Relaxed structures: amorphous Zr55Hf21Ba17Sc7 oxide

A learned potential made each cell by melting and quenching, and DFT then relaxed it at 0 K.

A cell of the glass, with its volume free (Ba6Hf8O65Sc2Zr20), relaxed in r2SCAN+rVV10:
101
Lattice="11.2035 0 0 0 11.2035 0 0 0 11.2035" pbc="T T T"
Hf 10.748 1.84 0.1
O 1.302 2.974 0.089
O 5.872 4.79 0.057
O 0.939 5.43 0.139
Ba 5.746 10.635 0.102
O 3.773 3.33 0.26
Sc 7.816 4.237 0.629
O 2.723 0.373 0.721
O 9.976 3.924 0.689
Ba 9.565 9.599 0.758
O 9.192 1.199 1.144
Zr 5.409 6.534 1.155
O 3.294 6.727 1.318
O 0.809 8.452 1.457
Hf 2.666 2.185 1.566
O 7.372 5.939 1.768
O 0.44 1.891 1.983
O 7.093 3.052 2.191
O 5.736 8.265 2.191
O 7.445 10.595 2.198
Hf 0.071 4.125 2.294
Ba 3.142 9.456 2.331
O 4.459 2.013 2.558
Zr 7.938 1.251 2.689
O 2.177 3.941 2.71
O 4.794 5.371 3.044
O 0.547 5.995 2.953
O 9.569 7.851 2.952
Zr 2.705 5.928 3.115
O 9.432 4.383 3.21
Hf 5.544 3.533 3.398
Zr 8.544 6.222 3.356
O 5.052 10.629 3.421
Hf 0.314 8.077 3.505
O 0.458 10.13 3.52
Zr 6.617 9.367 3.701
Zr 0.27 0.869 3.793
O 2.288 1.448 3.824
O 9.407 1.106 4.022
O 2.276 7.698 3.974
O 0.178 3.151 4.126
O 6.478 1.496 4.353
Zr 4.206 0.858 4.506
O 7.315 7.44 4.458
O 8.364 9.898 4.852
O 4.294 2.952 5.011
O 6.627 4.177 5.043
Zr 2.059 3.337 5.055
O 2.697 5.209 5.147
Sc 9.753 3.999 5.246
O 9.243 5.96 5.343
O 3.142 10.523 5.433
O 10.956 8.075 5.497
O 5.766 9.127 5.605
O 0.034 0.85 5.841
Zr 8.918 8.101 5.805
Ba 5.391 6.404 5.862
Zr 9.139 0.39 6.035
Zr 6.502 2.462 6.175
O 8.591 2.573 6.234
O 0.222 3.894 6.423
O 4.846 0.933 6.634
O 2.228 2.273 6.756
Zr 4.432 9.85 6.826
Ba 0.937 9.904 6.925
Ba 1.252 6.272 7.092
O 7.426 0.505 7.201
O 9.358 9.742 7.162
O 3.647 8.018 7.359
O 7.818 7.674 7.523
Zr 0.321 2.379 7.8
O 9.946 1.034 7.927
Zr 3.553 1.538 8.188
O 6.506 2.994 8.165
O 10.225 6.022 8.329
Hf 7.625 9.827 8.365
O 3.147 10.653 8.415
O 5.638 9.497 8.609
O 3.805 3.613 8.805
Zr 8.203 1.84 8.851
O 0.976 4.182 8.917
O 1.609 1.321 9.049
Hf 8.748 6.978 9.256
Zr 4.062 8.077 9.425
O 10.066 2.848 9.531
O 1.118 8.927 9.53
O 7.848 0.106 9.731
O 2.748 6.474 9.707
O 4.768 1.297 9.812
O 8.205 8.773 9.963
Zr 5.457 3.195 10.082
Hf 10.563 4.891 10.075
O 8.444 5.252 10.136
Zr 1.937 10.729 10.215
Zr 2.48 4.396 10.276
O 5.529 7.391 10.513
O 7.356 2.62 10.599
O 10.389 7.097 10.608
O 0.073 0.004 10.85
O 3.307 9.193 10.88
Zr 1.201 7.479 11.005

A cell of the glass, with its volume free (Ba6Hf7O63Sc2Zr20), relaxed in r2SCAN+rVV10:
98
Lattice="11.0755 0 0 0 11.0755 0 0 0 11.0755" pbc="T T T"
Zr 5.84 1.835 0.426
O 8.715 7.886 0.554
O 0.473 8.514 0.602
Zr 3.526 10.388 0.604
O 10.191 10.653 0.603
O 7.737 2.079 1.007
O 11.016 2.175 1.237
O 1.697 0.296 1.35
O 1.941 4.835 1.336
Zr 10.994 4.332 1.425
O 8.844 4.569 1.398
Zr 3.823 4.309 1.5
Sc 9.26 1.025 1.677
O 4.841 0.495 1.869
Hf 8.777 6.622 1.987
Zr 0.633 9.704 2.119
O 5.639 3.123 2.182
O 10.686 6.203 2.233
O 2.745 9.247 2.299
O 6.889 5.861 2.581
O 3.156 2.753 2.757
Hf 7.599 3.621 2.788
Hf 1.338 1.823 2.892
O 4.059 5.744 2.892
O 5.586 8.684 3.001
O 8.242 10.815 2.968
O 10.833 0.247 3.17
O 9.027 2.276 3.265
O 0.493 3.718 3.391
O 8.638 7.894 3.566
Hf 4.759 1.703 3.652
Ba 1.715 6.34 3.848
Zr 5.437 6.747 3.836
O 2.928 0.565 3.929
O 0.432 8.711 3.9
Zr 7.191 9.523 4.002
Zr 3.812 9.653 4
O 8.387 4.709 4.395
O 5.421 10.874 4.54
Zr 9.427 0.726 4.596
O 6.605 2.592 4.564
O 0.848 1.783 4.838
O 3.907 7.891 4.87
Zr 8.868 6.594 5.205
O 10.712 5.763 5.445
O 6.953 7.694 5.435
O 3.976 2.332 5.525
O 5.348 5.489 5.45
Zr 0.184 3.631 5.573
O 8.013 10.508 5.561
O 9.51 2.365 5.818
O 2.062 4.437 5.774
Zr 0.386 9.187 5.784
O 2.278 10.103 5.799
Zr 2.373 1.075 6.031
Zr 7.619 3.627 6.137
O 10.556 10.953 6.218
Zr 3.949 4.275 6.452
O 9.737 8.056 6.479
O 1.43 7.694 6.612
O 7.975 5.605 6.811
Ba 6.087 0.911 7.158
O 5.866 3.689 7.205
Hf 6.13 6.518 7.198
O 1.019 2.206 7.272
Sc 8.026 9.134 7.373
Zr 0.195 6.424 7.54
O 10.581 4.392 7.566
O 3.556 0.57 7.662
O 8.152 2.498 7.747
Zr 9.725 1.104 7.842
O 4.301 5.867 7.814
O 6.027 8.437 7.808
Ba 3.379 8.919 7.969
O 8.213 10.948 8.166
O 3.446 3.356 8.351
O 1.685 5.52 8.516
Zr 0.965 3.677 8.876
O 6.545 5.787 9.086
O 11.064 7.577 9.15
O 8.457 8.419 9.102
O 10.792 10.602 9.132
Hf 3.41 1.535 9.428
Zr 5.02 4.439 9.403
O 10.372 2.097 9.485
Ba 8.595 4.178 9.679
O 6.321 2.962 9.871
O 2.334 10.954 10.04
O 1.751 2.335 10.194
Zr 10.021 8.925 10.214
O 4.919 0.41 10.295
O 0.006 4.588 10.496
Hf 0.485 0.775 10.59
Ba 6.301 7.844 10.584
Ba 2.03 6.799 10.742
O 3.9 8.758 10.726
O 4.109 2.887 10.985
O 4.47 5.523 11.005

A cell of the glass, with its volume free (Ba6Hf7O64Sc4Zr19), relaxed in r2SCAN+rVV10:
100
Lattice="11.1979 0 0 0 11.1979 0 0 0 11.1979" pbc="T T T"
Zr 5.132 3.216 0.14
Zr 11.123 9.768 0.166
O 6.739 9.61 0.263
O 6.979 4.122 0.356
O 8.491 2.024 0.5
Ba 2.041 4.843 0.533
Zr 7.334 0.344 0.682
O 2.186 1.522 0.912
O 1.76 9.842 1.031
O 9.818 8.411 1.2
O 10.797 0.386 1.319
O 5.495 1.381 1.253
Ba 5.687 6.86 1.378
Zr 8.731 3.987 1.485
O 3.168 7.369 1.527
Zr 3.471 0.175 1.727
O 10.265 5.763 1.692
O 4.367 3.973 1.782
Hf 0.708 1.728 2.44
O 10.259 2.968 2.409
O 7.778 5.65 2.444
O 7.521 0.07 2.642
O 4.697 9.974 2.701
O 1.826 3.495 2.808
Zr 9.183 7.243 2.933
O 7.497 3.17 3.074
O 1.959 0.063 3.169
O 7.456 8.291 3.177
Sc 5.917 1.875 3.296
O 3.88 1.699 3.41
Ba 1.66 8.589 3.374
Hf 3.617 3.82 3.746
Zr 6.386 9.877 3.674
O 4.885 5.701 3.801
Ba 0.134 4.761 4.083
O 10.699 7.515 4.103
Zr 7.005 4.933 4.245
O 0.391 1.612 4.448
O 6.402 0.59 4.722
Ba 8.972 1.655 4.734
O 8.89 5.811 4.703
O 5.423 3.404 4.764
Zr 2.334 0.853 5.027
O 2.598 5.214 5.001
O 3.225 8.149 5.255
O 2.73 2.765 5.644
Hf 4.151 6.423 5.608
O 6.248 9.294 5.675
O 3.974 11 5.681
O 7.745 3.72 5.846
O 6.273 6.144 5.866
O 1.502 10.547 6.207
Zr 9.756 6.334 6.547
Zr 5.937 11.196 6.578
O 8.665 7.969 6.708
O 0.076 4.642 6.815
Zr 3.148 9.455 6.843
Zr 6.047 3.713 6.877
Zr 2.153 4.213 6.97
O 7.952 0.331 7.112
O 0.064 7.523 7.103
Zr 6.735 7.851 7.102
O 4.317 4.81 7.203
O 4.575 7.708 7.309
O 5.736 1.833 7.362
Ba 10.368 10.038 7.503
O 2.427 6.167 7.647
O 4.624 10.382 8.017
O 9.113 5.35 8.211
O 1.371 3.047 8.416
O 6.46 6.378 8.508
Sc 7.571 1.59 8.612
O 7.021 3.527 8.689
O 2.178 8.992 8.68
O 7.029 9.162 8.714
Zr 1.115 7.291 8.792
O 9.552 2.166 8.923
Zr 10.628 3.964 8.864
Hf 4.337 6.354 8.892
O 10.176 8.451 9.667
Zr 7.446 5.16 9.793
O 0.244 5.638 9.761
Zr 5.378 9.998 9.845
O 0.431 0.12 9.945
O 6.409 0.685 9.978
Sc 1.927 1.765 10.059
O 2.736 6.603 10.066
O 3.578 2.828 10.188
O 4.732 8.061 10.161
O 5.15 5.11 10.28
Sc 8.237 8.881 10.281
O 0.312 2.876 10.712
O 9.35 4.603 10.685
O 9.037 10.781 10.659
Hf 10.16 1.379 10.761
O 8.136 6.921 10.798
O 0.836 7.822 11.039
Hf 10.159 6.652 11.064
Hf 2.865 8.415 11.15
O 3.865 10.43 11.089

A cell of the glass, with its volume free (Ba6Hf8O65Sc2Zr20), relaxed in r2SCAN+rVV10:
101
Lattice="11.2278 0 0 0 11.2278 0 0 0 11.2278" pbc="T T T"
Hf 4.309 3.856 0.116
O 3.232 10.472 0.174
Zr 7.369 1.938 0.307
O 10.605 9.915 0.409
O 1.51 8.5 0.466
Hf 7.319 9.879 0.503
O 6.199 3.567 0.597
O 0.449 6.042 0.599
Zr 2.488 6.472 0.698
O 9.359 4.929 0.924
O 6.209 0.437 1.166
O 3.508 2.218 1.29
O 1.325 0.546 1.429
O 4.014 5.363 1.424
O 7.109 6.03 1.515
O 9.562 0.623 1.804
O 0.686 3.661 1.771
O 10.382 7.752 2.012
Zr 2.382 9.829 1.952
Ba 5.384 7.622 2.35
O 7.701 2.526 2.394
Sc 10.007 9.79 2.361
Zr 10.602 5.727 2.514
O 2.696 7.779 2.527
O 7.91 9.532 2.451
O 4.26 10.041 2.633
Hf 1.717 2.208 2.744
Zr 4.918 0.71 2.753
Zr 7.704 4.593 2.766
O 9.729 3.843 3.349
O 0.774 9.696 3.284
Hf 9.375 1.834 3.427
O 2.94 0.719 3.664
O 8.933 6.155 3.699
O 0.794 5.992 3.844
O 0.194 1.583 3.944
O 6.239 0.024 4.083
Sc 1.43 7.818 4.167
O 9.622 10.831 4.152
O 6.555 5.27 4.284
O 5.008 2.205 4.374
O 2.43 3.23 4.364
Zr 7.793 9.876 4.596
O 6.429 8.23 4.706
O 8.353 2.076 5.112
Zr 0.322 10.841 5.07
Zr 7.777 6.777 5.236
Ba 4.069 5.258 5.433
Hf 3.299 1.81 5.528
Ba 0.187 4.044 5.501
O 8.878 8.465 5.524
Zr 6.546 1.498 5.584
O 2.778 7.469 5.565
O 0.754 9.006 5.875
O 1.943 0.427 6.215
Ba 4.641 9.499 6.2
O 7.429 10.991 6.293
O 10.552 0.224 6.652
O 4.815 0.945 6.797
O 11.039 6.526 6.938
O 3.445 3.163 7.09
O 9.624 3.874 7.115
O 6.381 3.193 7.158
O 8.036 6.209 7.163
Zr 1.514 7.54 7.255
O 5.32 6.495 7.494
O 2.277 5.649 7.602
O 0.961 2.642 7.781
Hf 0.775 0.746 7.963
Ba 8.896 9.328 8.047
Ba 8.714 1.897 8.137
Zr 9.812 5.471 8.153
O 3.306 8.579 8.224
O 6.275 9.139 8.216
Zr 6.516 5.099 8.256
Hf 4.989 2.3 8.394
Zr 2.169 4.05 8.705
O 0.694 8.398 9.131
O 10.492 0.181 9.183
Zr 5.227 7.892 9.203
O 4.911 4.212 9.293
O 0.167 4.571 9.323
O 2.106 11.162 9.256
O 8.204 4.687 9.436
O 6.41 1.802 9.674
O 3.443 2.36 9.804
O 9.768 6.764 9.82
O 6.374 6.394 9.911
Zr 2.376 9.184 9.916
O 0.721 2.06 10.628
O 3.526 7.484 10.561
O 8.281 0.07 10.691
O 2.482 4.72 10.661
Hf 2.477 1.068 11.001
O 9.371 2.506 10.969
Zr 8.056 6.181 10.976
Zr 10.376 0.644 11.136
O 5.805 8.889 11.053
Zr 10.984 3.921 11.166
Zr 10.734 7.934 11.169
O 8.519 8.272 11.219

A cell of the glass, with its volume free (Ba6Hf8O65Sc2Zr20), relaxed in r2SCAN+rVV10:
101
Lattice="11.2664 0 0 0 11.2664 0 0 0 11.2664" pbc="T T T"
O 5.997 0.134 0.076
O 11.146 1.993 0.206
Zr 8.102 7.218 0.167
O 7.929 9.386 0.48
Hf 9.235 1.589 0.597
O 2.533 7.809 0.825
Zr 10.124 9.729 0.774
Zr 5.756 2.005 0.898
O 8.215 5.386 1.088
O 3.346 5.229 1.28
Hf 6.096 9.67 1.306
Zr 0.337 3.566 1.355
O 6.089 4.032 1.501
O 9.803 7.845 1.618
O 1.106 9.724 1.795
O 4.069 1.669 1.874
O 7.548 1.984 1.903
Zr 5.239 5.914 1.943
O 9.79 0.036 1.976
O 6.617 7.727 2.019
O 9.748 3.206 2.069
O 0.529 5.569 2.09
O 4.35 9.463 2.372
O 1.719 3.207 2.72
Zr 7.896 4.058 2.652
Zr 2.576 8.587 2.86
O 6.466 10.764 2.937
Hf 2.369 5.388 3.122
O 3.814 6.86 3.234
Zr 10.552 6.908 3.231
Ba 0.602 0.22 3.62
Hf 3.421 2.446 3.55
O 4.14 4.226 3.589
O 6.47 5.638 3.56
O 9.086 5.632 3.574
O 1.313 7.235 3.868
Zr 7.38 7.431 4.092
O 9.188 8.422 4.233
O 2.712 10.072 4.17
Zr 4.887 10.407 4.204
Ba 8.357 0.743 4.333
O 7.939 3.412 4.612
O 4.478 1.133 4.691
O 5.988 8.645 4.968
O 1.996 1.873 5.058
O 2.088 4.922 5.074
O 10.6 6.649 5.413
O 10.777 3.658 5.555
Zr 9.108 4.735 5.601
O 10.54 10.503 5.639
O 7.799 6.524 5.838
O 6.533 11.211 5.831
Ba 4.841 5.464 5.88
Zr 1.276 6.52 6.136
O 4.189 10.202 6.22
Zr 9.89 8.567 6.268
Hf 1.321 3.384 6.384
O 3.09 7.408 6.394
Zr 3.394 0.968 6.507
Zr 6.186 9.672 6.898
O 3.344 2.985 6.996
O 0.746 8.4 7.009
O 9.234 1.252 7.124
O 1.848 10.998 7.113
O 8.04 8.873 7.189
Zr 10.888 0.355 7.349
Hf 2.744 9.151 7.314
O 8.399 4.539 7.454
O 1.123 5.105 7.504
O 0.677 2.128 7.827
O 9.919 7.197 7.912
Ba 7.078 2.129 8.008
O 5.859 6.396 8.041
Sc 7.89 6.579 8.005
O 4.431 0.829 8.264
O 10.169 9.918 8.253
O 4.652 9.108 8.379
O 6.755 10.783 8.694
Zr 0.034 8.211 9.128
Ba 10.431 4.344 9.202
O 2.174 8.737 9.256
Zr 8.39 9.772 9.395
Zr 5.08 7.326 9.602
O 7.135 8.096 9.617
Ba 2.922 2.641 9.661
O 3.497 6.082 9.689
Hf 4.909 10.765 9.727
O 8.261 5.784 9.882
O 0.431 6.621 10.192
O 5.559 2.931 10.403
O 9.603 8.34 10.358
O 3.147 0.04 10.589
O 8.353 2.87 10.551
O 0.323 9.821 10.589
O 9.214 11.226 10.598
Sc 7.071 4.442 10.816
O 1.289 4.222 10.962
O 4.778 9.073 10.964
Hf 2.141 6.067 11.062
O 5.921 6.288 11.224
Zr 2.211 9.644 11.154

A cell of the glass, with its volume free (Ba7Hf7O64Sc2Zr20), relaxed in r2SCAN+rVV10:
100
Lattice="11.3023 0 0 0 11.3023 0 0 0 11.3023" pbc="T T T"
O 4.571 10.398 0.127
Zr 10.853 6.354 0.194
O 1.723 2.31 0.321
Hf 8.689 3.906 0.314
Sc 6.664 10.276 0.323
O 4.658 6.948 0.532
O 9.034 7.665 0.639
Zr 10.035 9.403 0.996
O 8.544 10.766 1.002
O 2.144 10.07 1.058
O 4.86 3.735 1.471
O 9.921 4.935 1.552
O 3.549 1.06 1.651
Sc 7.622 1.179 1.704
O 0.091 7.842 1.74
O 6.922 6.144 1.783
O 7.86 3.149 2.014
O 6.23 9.094 2.046
O 6.117 0.156 2.271
O 3.504 8.48 2.34
Zr 4.208 10.542 2.338
Ba 0.215 3.032 2.439
Hf 5.25 7.361 2.462
O 11.043 10.404 2.494
Hf 6.32 4.376 2.723
Zr 3.779 2.725 2.787
O 2.509 4.396 2.819
Zr 1.403 9.084 2.859
O 2.542 10.718 3.517
O 4.96 5.722 3.571
O 8.27 0.535 3.689
Ba 9.543 6.328 3.815
Hf 6.945 10.07 3.753
O 5.364 2.925 3.981
O 8.845 9.196 4.005
O 1.504 7.362 4.32
O 5.906 8.062 4.329
O 4.985 10.582 4.274
Zr 10.042 10.997 4.31
O 2.579 2.215 4.424
O 0.259 4.606 4.432
O 7.345 4.885 4.37
O 11.197 1.42 4.611
Zr 2.13 5.382 4.558
O 0.635 9.923 4.843
Zr 1.807 0.515 5.048
Zr 6.086 6.233 5.429
Ba 7.537 2.571 5.641
O 6.941 10.003 5.83
O 3.947 5.824 5.929
O 7.94 6.979 5.876
Zr 4.83 9.714 6.127
Zr 0.211 3.173 6.219
O 10.49 7.722 6.236
Zr 1.052 8.389 6.165
Zr 8.658 8.826 6.206
O 9.619 10.726 6.227
O 9.625 3.625 6.28
O 1.864 4.377 6.318
O 3.167 8.547 6.308
O 3.29 11.281 6.4
Ba 3.958 3.073 6.645
O 1.273 1.413 6.92
O 6.41 4.714 6.929
O 5.519 7.795 7.031
Hf 3.673 6.929 7.641
O 0.804 9.829 7.735
Ba 9.459 5.814 7.855
O 1.663 7.237 7.881
O 5.192 10.432 8.023
Zr 2.2 0.013 8.196
O 8.327 8.755 8.158
O 0.07 3.478 8.303
O 6.125 2.437 8.465
O 4.17 5.109 8.737
Zr 6.381 8.729 8.787
Zr 6.077 4.612 8.878
Ba 9.584 11.165 8.855
O 6.864 6.495 9.137
O 4.277 8.005 9.301
Zr 0.882 8.498 9.426
Hf 5.669 0.788 9.456
O 3.628 1.069 9.487
O 0.949 0.887 9.635
O 7.086 10.62 9.584
O 10.772 7.166 9.667
O 2.433 9.963 9.798
Zr 0.322 2.834 10.123
O 9.1 5.532 10.517
O 10.872 9.726 10.563
O 6.866 4.469 10.83
O 6.643 8.454 10.786
O 9.801 2.42 10.931
O 1.841 7.44 10.931
O 0.587 4.673 11.02
Zr 3.545 8.533 11.139
Zr 2.503 0.448 11.211
O 6.566 1.188 11.206
Hf 7.402 6.65 11.15
Ba 3.167 4.926 11.271
